Relaxed structures from a DFT study of these cases:
- (ethylcyclopentadienyl)(pyrrolyl)ruthenium adsorbed on bare C54-TiSi2(001)
- the reaction Ru(EtCp)(NC4H4) → Ru(EtCp)* + NC4H4* (Ru(EtCp)(NC4H4) = (ethylcyclopentadienyl)(pyrrolyl)ruthenium) on bare C54-TiSi2(001)
- the reaction Ru(EtCp)(NC4H4) → C11H12NRu* + H* (by C-H scission; Ru(EtCp)(NC4H4) = (ethylcyclopentadienyl)(pyrrolyl)ruthenium) on bare C54-TiSi2(001)

They can include metastable forms and reference structures, such as a clean host or a free molecule. Learned potentials proposed many of the starting structures, and made any amorphous part.

A slab (C11H13NRuSi64Ti32), relaxed in r2SCAN+rVV10 with the first 48 atoms held:
122
Lattice="12.5473 0 0 -1.763 12.492 0 0 0 27.5" pbc="T T F"
Si 4.962 0.254 6
Ti 2.242 0.781 6
Si 12.07 1.307 6
Si 9.447 1.816 6
Ti 6.727 2.342 6
Si 4.008 2.869 6
Si 1.384 3.377 6
Ti 11.212 3.904 6
Si 8.493 4.43 6
Si 5.869 4.939 6
Ti 3.15 5.465 6
Si 0.43 5.992 6
Si 10.354 6.5 6
Ti 7.634 7.027 6
Si 4.915 7.553 6
Si 2.292 8.062 6
Ti -0.428 8.588 6
Si 9.4 9.115 6
Si 6.776 9.623 6
Ti 4.057 10.15 6
Si 1.338 10.676 6
Si -1.286 11.184 6
Ti 8.542 11.711 6
Si 5.822 12.238 6
Ti 0 0 8.127
Si 9.828 0.527 8.127
Si 7.204 1.035 8.127
Ti 4.485 1.562 8.127
Si 1.765 2.088 8.127
Si 11.689 2.596 8.127
Ti 8.97 3.123 8.127
Si 6.25 3.65 8.127
Si 3.627 4.158 8.127
Ti 0.907 4.684 8.127
Si 10.735 5.211 8.127
Si 8.112 5.719 8.127
Ti 5.392 6.246 8.127
Si 2.673 6.773 8.127
Si 0.049 7.281 8.127
Ti 9.877 7.808 8.127
Si 7.158 8.334 8.127
Si 4.534 8.842 8.127
Ti 1.814 9.369 8.127
Si -0.905 9.896 8.127
Si 9.019 10.404 8.127
Ti 6.299 10.93 8.127
Si 3.58 11.457 8.127
Si 0.956 11.965 8.127
Si 0.901 1.066 10.232
Si 8.059 2.074 10.249
Ti 11.657 6.247 10.245
Ti 8.102 9.364 10.237
Ti 6.274 0.003 10.286
Si 3.56 0.554 10.335
Ti 10.757 1.56 10.346
Si 5.432 2.542 10.34
Ti 2.704 3.117 10.295
Si -0.039 3.71 10.284
Si 9.877 4.203 10.252
Ti 7.189 4.692 10.315
Si 4.494 5.174 10.278
Si 1.844 5.693 10.256
Si 8.928 6.819 10.281
Si 6.31 7.305 10.258
Ti 3.606 7.811 10.327
Si 0.911 8.306 10.253
Si 10.828 8.791 10.277
Si 5.357 9.935 10.27
Si 2.719 10.444 10.282
Ti 0.017 10.918 10.328
Si 9.878 11.418 10.252
Si 7.241 11.905 10.283
Si 2.076 4.448 12.339
Si -0.546 12.43 12.303
Si 11.277 0 12.409
Ti 8.691 0.787 12.364
Ti 0.295 2.346 12.366
Si 10.215 3.114 12.39
Si 7.713 3.205 12.358
Ti 9.348 5.531 12.386
Si 6.653 6.164 12.378
Si 4.131 6.329 12.386
Ti 1.441 7.004 12.383
Si 8.502 8.177 12.449
Ti 5.781 8.616 12.382
Si 3.105 9.304 12.391
Si 0.571 9.42 12.363
Ti 10.407 10.083 12.365
Si 5.154 11.211 12.384
Si 2.988 1.802 12.485
Ti 4.948 3.853 12.452
Si -0.474 5.061 12.472
Si 11.26 7.44 12.457
Si 7.702 10.546 12.464
Ti 2.268 11.779 12.515
Si 6.039 1.222 12.558
Ru 4.482 1.567 14.294
H 4.845 4.573 14.621
H 1.176 2.194 14.703
N 2.174 12.019 14.654
H 0.056 12.306 14.877
H 2.199 4.483 14.965
C 4.772 3.581 15.09
H 4.109 11.206 15.075
C 0.907 11.698 15.139
H 6.922 2.938 15.228
C 3.052 11.133 15.27
C 5.895 2.783 15.522
C 1.058 2.785 15.627
H 0.113 3.33 15.593
C 3.583 3.094 15.764
C 2.236 3.741 15.769
C 0.991 10.635 16.008
C 2.359 10.275 16.091
C 5.405 1.77 16.366
H 1.007 2.061 16.443
C 3.983 1.952 16.489
H 0.163 10.171 16.523
H 2.129 4.308 16.702
H 2.787 9.474 16.674
H 5.982 0.982 16.824
H 3.325 1.3 17.044

A slab (C11H13NRuSi64Ti32), relaxed in r2SCAN+rVV10 with the first 48 atoms held:
122
Lattice="12.5473 0 0 -1.763 12.492 0 0 0 27.5" pbc="T T F"
Si 4.962 0.254 6
Ti 2.242 0.781 6
Si 12.07 1.307 6
Si 9.447 1.816 6
Ti 6.727 2.342 6
Si 4.008 2.869 6
Si 1.384 3.377 6
Ti 11.212 3.904 6
Si 8.493 4.43 6
Si 5.869 4.939 6
Ti 3.15 5.465 6
Si 0.43 5.992 6
Si 10.354 6.5 6
Ti 7.634 7.027 6
Si 4.915 7.553 6
Si 2.292 8.062 6
Ti -0.428 8.588 6
Si 9.4 9.115 6
Si 6.776 9.623 6
Ti 4.057 10.15 6
Si 1.338 10.676 6
Si -1.286 11.184 6
Ti 8.542 11.711 6
Si 5.822 12.238 6
Ti 0 0 8.127
Si 9.828 0.527 8.127
Si 7.204 1.035 8.127
Ti 4.485 1.562 8.127
Si 1.765 2.088 8.127
Si 11.689 2.596 8.127
Ti 8.97 3.123 8.127
Si 6.25 3.65 8.127
Si 3.627 4.158 8.127
Ti 0.907 4.684 8.127
Si 10.735 5.211 8.127
Si 8.112 5.719 8.127
Ti 5.392 6.246 8.127
Si 2.673 6.773 8.127
Si 0.049 7.281 8.127
Ti 9.877 7.808 8.127
Si 7.158 8.334 8.127
Si 4.534 8.842 8.127
Ti 1.814 9.369 8.127
Si -0.905 9.896 8.127
Si 9.019 10.404 8.127
Ti 6.299 10.93 8.127
Si 3.58 11.457 8.127
Si 0.956 11.965 8.127
Si 0.901 1.062 10.24
Si 8.067 2.06 10.231
Ti 11.655 6.248 10.239
Ti 8.099 9.366 10.241
Ti 6.267 0.001 10.293
Si 3.547 0.57 10.332
Ti 10.761 1.561 10.346
Si 5.422 2.552 10.342
Ti 2.7 3.118 10.286
Si -0.032 3.709 10.292
Si 9.878 4.196 10.251
Ti 7.191 4.694 10.333
Si 4.497 5.165 10.284
Si 1.85 5.684 10.261
Si 8.928 6.822 10.278
Si 6.296 7.311 10.255
Ti 3.607 7.803 10.336
Si 0.902 8.308 10.257
Si 10.827 8.792 10.279
Si 5.356 9.937 10.273
Si 2.72 10.439 10.278
Ti 0.021 10.917 10.306
Si 9.882 11.412 10.253
Si 7.247 11.904 10.277
Si 7.755 3.177 12.313
Si -0.5 12.411 12.317
Si 11.316 0.008 12.393
Ti 8.699 0.782 12.354
Ti 0.296 2.334 12.384
Si 10.248 3.124 12.406
Si 2.063 4.429 12.356
Ti 9.356 5.534 12.367
Si 6.645 6.202 12.369
Si 4.111 6.294 12.395
Ti 1.433 6.998 12.377
Ti 5.764 8.618 12.385
Si 3.069 9.293 12.39
Si 0.545 9.438 12.374
Ti 10.405 10.08 12.38
Si 5.155 11.218 12.39
Si 6.031 1.264 12.536
Si 2.984 1.848 12.503
Ti 4.951 3.821 12.517
Si -0.492 5.071 12.474
Si 11.265 7.439 12.45
Si 8.489 8.177 12.457
Si 7.688 10.554 12.461
Ti 2.234 11.756 12.451
Ru 4.484 1.524 14.295
H 1.811 11.124 14.615
H 1.199 2.315 14.669
N 5 3.571 14.654
H 7.113 3.311 14.921
H -0.563 12.274 14.914
H 3.043 4.361 15.031
C 2.143 12.058 15.088
C 6.25 3.904 15.173
C 4.095 4.446 15.25
H 4.364 11.751 15.28
H 12.283 1.669 15.496
C 0.818 1.796 15.567
C 3.486 12.318 15.55
C 1.518 0.452 15.72
C 3.011 0.502 15.742
C 6.13 4.961 16.046
C 4.756 5.305 16.095
C 5.2 0.961 16.378
H 1.023 2.471 16.401
C 3.826 1.382 16.481
H 6.938 5.43 16.587
H -0.582 12.465 16.648
H 4.304 6.095 16.674
H 6.042 1.45 16.842
H 3.482 2.239 17.041

A slab (C11H13NRuSi64Ti32), relaxed in r2SCAN+rVV10 with the first 48 atoms held:
122
Lattice="12.5473 0 0 -1.763 12.492 0 0 0 27.5" pbc="T T F"
Si 4.962 0.254 6
Ti 2.242 0.781 6
Si 12.07 1.307 6
Si 9.447 1.816 6
Ti 6.727 2.342 6
Si 4.008 2.869 6
Si 1.384 3.377 6
Ti 11.212 3.904 6
Si 8.493 4.43 6
Si 5.869 4.939 6
Ti 3.15 5.465 6
Si 0.43 5.992 6
Si 10.354 6.5 6
Ti 7.634 7.027 6
Si 4.915 7.553 6
Si 2.292 8.062 6
Ti -0.428 8.588 6
Si 9.4 9.115 6
Si 6.776 9.623 6
Ti 4.057 10.15 6
Si 1.338 10.676 6
Si -1.286 11.184 6
Ti 8.542 11.711 6
Si 5.822 12.238 6
Ti 0 0 8.127
Si 9.828 0.527 8.127
Si 7.204 1.035 8.127
Ti 4.485 1.562 8.127
Si 1.765 2.088 8.127
Si 11.689 2.596 8.127
Ti 8.97 3.123 8.127
Si 6.25 3.65 8.127
Si 3.627 4.158 8.127
Ti 0.907 4.684 8.127
Si 10.735 5.211 8.127
Si 8.112 5.719 8.127
Ti 5.392 6.246 8.127
Si 2.673 6.773 8.127
Si 0.049 7.281 8.127
Ti 9.877 7.808 8.127
Si 7.158 8.334 8.127
Si 4.534 8.842 8.127
Ti 1.814 9.369 8.127
Si -0.905 9.896 8.127
Si 9.019 10.404 8.127
Ti 6.299 10.93 8.127
Si 3.58 11.457 8.127
Si 0.956 11.965 8.127
Si 0.929 1.052 10.235
Si 8.02 2.128 10.241
Si 9.895 4.188 10.235
Ti 11.654 6.235 10.248
Si 8.931 6.775 10.244
Ti 3.611 7.8 10.22
Si 0.921 8.277 10.249
Si 7.226 11.962 10.248
Ti 10.758 1.565 10.335
Ti 2.711 3.123 10.281
Si -0.032 3.696 10.278
Ti 7.183 4.715 10.27
Si 4.451 5.237 10.289
Si 1.858 5.691 10.26
Si 6.32 7.292 10.261
Si 10.821 8.786 10.259
Ti 8.101 9.376 10.31
Si 5.353 9.915 10.253
Ti 0.011 10.906 10.32
Si 9.864 11.457 10.253
Ti 6.27 0.032 10.377
Si 5.39 2.601 10.368
Si 2.717 10.38 10.353
Si 3.589 0.529 10.506
Ti 8.577 0.829 12.321
Si 7.739 3.337 12.344
Si 0.477 9.377 12.326
Ti 10.342 10.091 12.319
Si -0.413 12.452 12.322
Si 11.297 0.034 12.419
Ti 0.312 2.33 12.36
Si 10.235 3.068 12.359
Si 2.05 4.418 12.351
Si -0.473 4.997 12.44
Ti 9.379 5.482 12.381
Si 6.643 6.108 12.363
Si 4.076 6.609 12.42
Ti 1.375 6.954 12.409
Si 11.224 7.495 12.428
Si 8.64 7.957 12.355
Ti 5.905 8.625 12.377
Si 3.206 8.953 12.426
Si 7.574 10.833 12.388
Si 4.938 11.022 12.368
Ti 4.881 4.004 12.48
Si 5.993 1.606 12.61
Si 2.951 2.056 12.628
Ti 2.169 11.346 12.832
Ru 4.533 2.122 14.411
N 4.14 0.098 14.708
H 4.753 5.117 14.696
C 1.137 12.006 14.848
H 2.014 0.124 14.905
C 3.322 11.598 14.858
H 4.367 11.852 14.918
H 2.104 4.829 15.02
C 1.287 10.626 15.046
H 1.169 2.506 15.051
C 2.678 10.366 15.055
C 4.741 4.155 15.21
H 3.157 9.417 15.225
H 0.495 9.917 15.226
H 6.92 3.614 15.301
C 5.905 3.408 15.609
C 1.086 3.165 15.926
C 3.591 3.611 15.9
H 0.114 3.659 15.9
C 2.214 4.188 15.902
C 5.476 2.36 16.451
C 4.051 2.486 16.614
H 1.122 2.533 16.815
H 2.121 4.854 16.769
H 6.102 1.605 16.901
H 3.432 1.813 17.188

A slab (C11H13NRuSi64Ti32), relaxed in r2SCAN+rVV10 with the first 48 atoms held:
122
Lattice="12.5473 0 0 -1.763 12.492 0 0 0 27.5" pbc="T T F"
Si 4.962 0.254 6
Ti 2.242 0.781 6
Si 12.07 1.307 6
Si 9.447 1.816 6
Ti 6.727 2.342 6
Si 4.008 2.869 6
Si 1.384 3.377 6
Ti 11.212 3.904 6
Si 8.493 4.43 6
Si 5.869 4.939 6
Ti 3.15 5.465 6
Si 0.43 5.992 6
Si 10.354 6.5 6
Ti 7.634 7.027 6
Si 4.915 7.553 6
Si 2.292 8.062 6
Ti -0.428 8.588 6
Si 9.4 9.115 6
Si 6.776 9.623 6
Ti 4.057 10.15 6
Si 1.338 10.676 6
Si -1.286 11.184 6
Ti 8.542 11.711 6
Si 5.822 12.238 6
Ti 0 0 8.127
Si 9.828 0.527 8.127
Si 7.204 1.035 8.127
Ti 4.485 1.562 8.127
Si 1.765 2.088 8.127
Si 11.689 2.596 8.127
Ti 8.97 3.123 8.127
Si 6.25 3.65 8.127
Si 3.627 4.158 8.127
Ti 0.907 4.684 8.127
Si 10.735 5.211 8.127
Si 8.112 5.719 8.127
Ti 5.392 6.246 8.127
Si 2.673 6.773 8.127
Si 0.049 7.281 8.127
Ti 9.877 7.808 8.127
Si 7.158 8.334 8.127
Si 4.534 8.842 8.127
Ti 1.814 9.369 8.127
Si -0.905 9.896 8.127
Si 9.019 10.404 8.127
Ti 6.299 10.93 8.127
Si 3.58 11.457 8.127
Si 0.956 11.965 8.127
Ti 2.684 3.13 10.235
Ti 7.172 4.701 10.228
Ti 3.612 7.794 10.239
Ti 8.1 9.357 10.23
Si 9.865 11.443 10.244
Si 3.563 0.555 10.309
Si 0.916 1.04 10.251
Ti 10.732 1.565 10.338
Si 8.008 2.128 10.326
Si 5.413 2.612 10.291
Si -0.049 3.668 10.263
Si 9.881 4.194 10.256
Si 4.428 5.247 10.28
Si 1.851 5.697 10.281
Ti -0.881 6.246 10.289
Si 8.937 6.793 10.276
Si 6.353 7.248 10.273
Si 0.899 8.296 10.264
Si 10.835 8.823 10.261
Si 5.366 9.887 10.287
Si 2.783 10.359 10.322
Ti 0.055 10.921 10.329
Si 7.221 11.931 10.335
Ti 6.273 -0.001 10.408
Si 11.235 0.054 12.359
Si 3.12 1.873 12.383
Ti 0.372 2.33 12.37
Si 10.155 3.057 12.373
Si 7.546 3.485 12.402
Ti 4.852 3.972 12.413
Si 2.156 4.343 12.405
Si -0.395 4.857 12.397
Ti 9.405 5.519 12.4
Si 6.681 5.904 12.415
Si 4.111 6.607 12.436
Ti 1.372 6.964 12.409
Si 11.172 7.634 12.394
Si 8.612 8.128 12.398
Ti 5.937 8.527 12.402
Si 3.237 9.023 12.423
Si 0.622 9.448 12.382
Ti 10.398 10.148 12.37
Si 7.694 10.558 12.413
Si -0.473 12.4 12.369
Ti 8.499 0.802 12.535
Ti 2.246 11.703 12.465
Si 5.695 1.575 12.557
Si 5.144 10.93 12.56
Ru 4.477 12.467 14.213
H 1.542 11.646 14.566
N 8.191 0.758 14.652
H 3.064 1.826 14.937
H 7.629 2.801 15.007
H 5.176 3.206 14.953
H 7.466 11.397 14.982
C 2.527 11.861 15.017
H 3.479 9.823 15.106
C 8.301 2.002 15.275
C 7.391 12.438 15.255
C 3.48 10.854 15.426
C 4.591 0.594 15.735
C 3.745 1.82 15.795
C 4.519 3.131 15.832
H 3.839 3.984 15.836
C 9.851 0.663 16.193
C 9.304 1.975 16.208
C 4.42 11.469 16.264
C 5.793 0.356 16.427
H 3.101 1.745 16.68
H 5.165 3.206 16.709
H 5.294 11.008 16.696
H 10.663 0.29 16.799
H 9.618 2.804 16.824
H 6.347 1.087 16.996

A slab (C11H13NRuSi64Ti32), relaxed in r2SCAN+rVV10 with the first 48 atoms held:
122
Lattice="12.5473 0 0 -1.763 12.492 0 0 0 27.5" pbc="T T F"
Si 4.962 0.254 6
Ti 2.242 0.781 6
Si 12.07 1.307 6
Si 9.447 1.816 6
Ti 6.727 2.342 6
Si 4.008 2.869 6
Si 1.384 3.377 6
Ti 11.212 3.904 6
Si 8.493 4.43 6
Si 5.869 4.939 6
Ti 3.15 5.465 6
Si 0.43 5.992 6
Si 10.354 6.5 6
Ti 7.634 7.027 6
Si 4.915 7.553 6
Si 2.292 8.062 6
Ti -0.428 8.588 6
Si 9.4 9.115 6
Si 6.776 9.623 6
Ti 4.057 10.15 6
Si 1.338 10.676 6
Si -1.286 11.184 6
Ti 8.542 11.711 6
Si 5.822 12.238 6
Ti 0 0 8.127
Si 9.828 0.527 8.127
Si 7.204 1.035 8.127
Ti 4.485 1.562 8.127
Si 1.765 2.088 8.127
Si 11.689 2.596 8.127
Ti 8.97 3.123 8.127
Si 6.25 3.65 8.127
Si 3.627 4.158 8.127
Ti 0.907 4.684 8.127
Si 10.735 5.211 8.127
Si 8.112 5.719 8.127
Ti 5.392 6.246 8.127
Si 2.673 6.773 8.127
Si 0.049 7.281 8.127
Ti 9.877 7.808 8.127
Si 7.158 8.334 8.127
Si 4.534 8.842 8.127
Ti 1.814 9.369 8.127
Si -0.905 9.896 8.127
Si 9.019 10.404 8.127
Ti 6.299 10.93 8.127
Si 3.58 11.457 8.127
Si 0.956 11.965 8.127
Ti 2.702 3.123 10.245
Ti -0.88 6.248 10.238
Ti 8.086 9.367 10.247
Si 9.895 11.411 10.245
Ti 4.515 12.49 10.243
Si 3.535 0.568 10.303
Si 0.908 1.088 10.291
Ti 10.751 1.563 10.345
Si 8.062 2.061 10.256
Si 5.43 2.543 10.283
Si -0.025 3.676 10.332
Si 9.884 4.196 10.25
Ti 7.178 4.686 10.347
Si 4.479 5.185 10.259
Si 1.856 5.666 10.292
Si 8.929 6.825 10.285
Si 6.301 7.32 10.26
Ti 3.603 7.805 10.333
Si 0.908 8.303 10.259
Si 10.824 8.789 10.283
Si 5.345 9.945 10.29
Si 2.723 10.447 10.27
Ti 0.024 10.938 10.343
Si 7.245 11.911 10.285
Si 9.47 12.483 12.348
Ti 8.603 0.742 12.368
Si 5.864 1.206 12.442
Si 3.179 1.93 12.428
Si 10.226 3.095 12.36
Si 7.712 3.167 12.399
Ti 5.047 3.872 12.374
Si -0.487 5.094 12.448
Ti 9.331 5.513 12.382
Si 6.646 6.212 12.394
Si 4.129 6.298 12.399
Ti 1.435 6.983 12.387
Ti 5.754 8.635 12.391
Si 3.066 9.289 12.374
Si 0.541 9.415 12.385
Ti 10.417 10.094 12.38
Ti 2.196 11.748 12.441
Si -0.531 12.421 12.399
Si 2.285 4.334 12.458
Si 11.228 7.443 12.454
Si 8.514 8.176 12.462
Si 7.66 10.526 12.484
Si 4.959 11.313 12.453
Ti 0.4 2.399 12.557
H 4.013 0.062 14.538
N -0.058 2.454 14.738
H 2.223 10.749 14.747
H 11.855 0.427 15.078
H 0.197 4.549 15.142
H 3.685 2.085 15.338
C 2.221 11.718 15.26
C 11.928 1.422 15.489
C -0.147 3.602 15.525
H 0.1 11.681 15.542
H 3.158 11.798 15.814
C 0.994 11.859 16.147
C 3.218 1.946 16.304
Ru 1.07 2.177 16.593
C 11.44 1.921 16.724
C 11.739 3.312 16.744
C 2.684 0.715 16.81
H 1.005 11.084 16.919
H 3.267 4.014 17.147
C 2.982 2.979 17.255
H 10.933 1.349 17.484
H 11.511 4.019 17.525
C 2.11 1.007 18.088
C 2.286 2.401 18.361
H 1.624 0.292 18.735
H 1.959 2.919 19.249

A slab (C11H13NRuSi64Ti32), relaxed in r2SCAN+rVV10 with the first 48 atoms held:
122
Lattice="12.5473 0 0 -1.763 12.492 0 0 0 27.5" pbc="T T F"
Si 4.962 0.254 6
Ti 2.242 0.781 6
Si 12.07 1.307 6
Si 9.447 1.816 6
Ti 6.727 2.342 6
Si 4.008 2.869 6
Si 1.384 3.377 6
Ti 11.212 3.904 6
Si 8.493 4.43 6
Si 5.869 4.939 6
Ti 3.15 5.465 6
Si 0.43 5.992 6
Si 10.354 6.5 6
Ti 7.634 7.027 6
Si 4.915 7.553 6
Si 2.292 8.062 6
Ti -0.428 8.588 6
Si 9.4 9.115 6
Si 6.776 9.623 6
Ti 4.057 10.15 6
Si 1.338 10.676 6
Si -1.286 11.184 6
Ti 8.542 11.711 6
Si 5.822 12.238 6
Ti 0 0 8.127
Si 9.828 0.527 8.127
Si 7.204 1.035 8.127
Ti 4.485 1.562 8.127
Si 1.765 2.088 8.127
Si 11.689 2.596 8.127
Ti 8.97 3.123 8.127
Si 6.25 3.65 8.127
Si 3.627 4.158 8.127
Ti 0.907 4.684 8.127
Si 10.735 5.211 8.127
Si 8.112 5.719 8.127
Ti 5.392 6.246 8.127
Si 2.673 6.773 8.127
Si 0.049 7.281 8.127
Ti 9.877 7.808 8.127
Si 7.158 8.334 8.127
Si 4.534 8.842 8.127
Ti 1.814 9.369 8.127
Si -0.905 9.896 8.127
Si 9.019 10.404 8.127
Ti 6.299 10.93 8.127
Si 3.58 11.457 8.127
Si 0.956 11.965 8.127
Ti 6.281 0.004 10.246
Ti 2.696 3.126 10.243
Ti -0.875 6.243 10.24
Ti 8.082 9.363 10.245
Si 9.895 11.407 10.247
Si 3.525 0.583 10.28
Si 0.904 1.09 10.292
Ti 10.753 1.558 10.346
Si 8.067 2.053 10.258
Si 5.431 2.543 10.28
Si -0.028 3.674 10.329
Si 9.89 4.184 10.253
Ti 7.183 4.684 10.349
Si 4.481 5.18 10.252
Si 1.851 5.673 10.31
Si 8.932 6.824 10.282
Si 6.296 7.318 10.259
Ti 3.602 7.808 10.349
Si 0.903 8.299 10.277
Si 10.83 8.786 10.286
Si 5.35 9.95 10.288
Si 2.712 10.449 10.254
Ti 0.025 10.931 10.327
Si 7.246 11.909 10.285
Ti 8.584 0.718 12.366
Si 3.192 1.932 12.427
Si 7.707 3.148 12.404
Si 10.218 3.082 12.373
Ti 5.058 3.869 12.371
Si -0.471 5.054 12.444
Ti 9.322 5.501 12.373
Si 6.656 6.22 12.399
Si 4.144 6.273 12.379
Ti 1.428 6.991 12.43
Si 11.194 7.44 12.434
Ti 5.761 8.644 12.375
Si 3.102 9.372 12.376
Si 0.576 9.463 12.394
Ti 10.423 10.093 12.394
Ti 2.163 11.769 12.386
Si -0.542 12.385 12.382
Si 9.464 12.472 12.352
Si 5.829 1.189 12.466
Si 2.299 4.31 12.468
Si 8.528 8.171 12.461
Si 7.693 10.51 12.493
Si 4.888 11.334 12.485
Ti 0.4 2.382 12.551
H 0.755 6.9 14.559
N 0.239 2.056 14.743
H 2.494 7.429 14.683
H 10.694 1.615 14.972
C 1.61 7.088 15.236
H 2.322 2.116 15.256
H 2.32 5.073 15.322
H 11.578 5.677 15.315
C 11.667 1.597 15.437
C 1.328 1.865 15.591
H 1.288 7.916 15.87
C 1.923 5.819 16.018
C -0.635 5.297 16.272
Ru -0.032 3.223 16.576
C 12.048 1.074 16.697
C 0.723 5.271 16.735
H 2.715 6.018 16.746
C 0.909 1.248 16.797
H 10.007 4.584 17.197
C 11.077 4.708 17.263
H 11.389 0.629 17.425
H 1.546 0.96 17.617
C 0.71 4.655 18.025
C 11.911 4.295 18.348
H 1.578 4.486 18.645
H 11.583 3.816 19.257

A slab (C11H13NRuSi64Ti32), relaxed in r2SCAN+rVV10 with the first 48 atoms held:
122
Lattice="12.5473 0 0 -1.763 12.492 0 0 0 27.5" pbc="T T F"
Si 4.962 0.254 6
Ti 2.242 0.781 6
Si 12.07 1.307 6
Si 9.447 1.816 6
Ti 6.727 2.342 6
Si 4.008 2.869 6
Si 1.384 3.377 6
Ti 11.212 3.904 6
Si 8.493 4.43 6
Si 5.869 4.939 6
Ti 3.15 5.465 6
Si 0.43 5.992 6
Si 10.354 6.5 6
Ti 7.634 7.027 6
Si 4.915 7.553 6
Si 2.292 8.062 6
Ti -0.428 8.588 6
Si 9.4 9.115 6
Si 6.776 9.623 6
Ti 4.057 10.15 6
Si 1.338 10.676 6
Si -1.286 11.184 6
Ti 8.542 11.711 6
Si 5.822 12.238 6
Ti 0 0 8.127
Si 9.828 0.527 8.127
Si 7.204 1.035 8.127
Ti 4.485 1.562 8.127
Si 1.765 2.088 8.127
Si 11.689 2.596 8.127
Ti 8.97 3.123 8.127
Si 6.25 3.65 8.127
Si 3.627 4.158 8.127
Ti 0.907 4.684 8.127
Si 10.735 5.211 8.127
Si 8.112 5.719 8.127
Ti 5.392 6.246 8.127
Si 2.673 6.773 8.127
Si 0.049 7.281 8.127
Ti 9.877 7.808 8.127
Si 7.158 8.334 8.127
Si 4.534 8.842 8.127
Ti 1.814 9.369 8.127
Si -0.905 9.896 8.127
Si 9.019 10.404 8.127
Ti 6.299 10.93 8.127
Si 3.58 11.457 8.127
Si 0.956 11.965 8.127
Si 0.895 1.058 10.234
Si 8.072 2.069 10.243
Si 9.879 4.201 10.247
Si 1.844 5.701 10.248
Ti 11.652 6.249 10.238
Ti 8.099 9.369 10.237
Ti 6.284 0.004 10.282
Si 3.578 0.531 10.335
Ti 10.768 1.561 10.343
Si 5.428 2.545 10.314
Ti 2.693 3.122 10.279
Si -0.026 3.711 10.291
Ti 7.201 4.682 10.331
Si 4.507 5.164 10.284
Si 8.928 6.82 10.284
Si 6.3 7.31 10.257
Ti 3.614 7.797 10.315
Si 0.922 8.309 10.262
Si 10.829 8.791 10.272
Si 5.346 9.951 10.285
Si 2.723 10.451 10.299
Si 9.876 11.422 10.251
Si 7.245 11.914 10.273
Ti 0.018 10.896 10.35
Si 2.133 4.489 12.325
Si 3.032 9.215 12.347
Ti 10.353 10.066 12.349
Si -0.513 12.431 12.296
Si 11.301 0.013 12.405
Ti 8.677 0.777 12.361
Si 3.043 1.77 12.441
Ti 0.336 2.356 12.392
Si 10.26 3.118 12.373
Si 7.767 3.175 12.358
Ti 9.383 5.542 12.378
Si 6.693 6.212 12.38
Si 4.134 6.32 12.405
Ti 1.446 7.004 12.395
Ti 5.763 8.622 12.39
Si 7.619 10.572 12.438
Si 5.052 11.213 12.425
Ti 4.928 3.769 12.466
Si -0.443 5.067 12.451
Si 11.326 7.445 12.469
Si 8.456 8.188 12.465
Si 0.468 9.381 12.46
Si 6.034 1.169 12.599
Ti 2.243 11.771 12.576
Ru 4.536 1.953 14.138
H 1.222 1.911 14.42
H -0.472 10.764 14.528
N 1.653 10.98 14.509
C 0.472 10.231 14.619
H -0.072 3.038 15.029
H 1.991 4.29 15.154
C 2.582 10.303 15.209
H 3.609 10.642 15.221
C 0.834 2.479 15.287
C 0.698 9.13 15.479
H 4.617 4.575 15.619
C 1.93 3.408 15.8
C 4.527 3.509 15.781
H -0.047 8.411 15.788
C 2.044 9.157 15.818
C 3.29 2.791 15.893
H 0.551 1.715 16.013
C 5.595 2.603 16.055
H 6.647 2.847 16.065
C 3.613 1.44 16.212
H 2.91 0.63 16.333
C 5.026 1.325 16.311
H 2.582 8.451 16.433
H 5.572 0.423 16.54
H 1.639 3.779 16.791
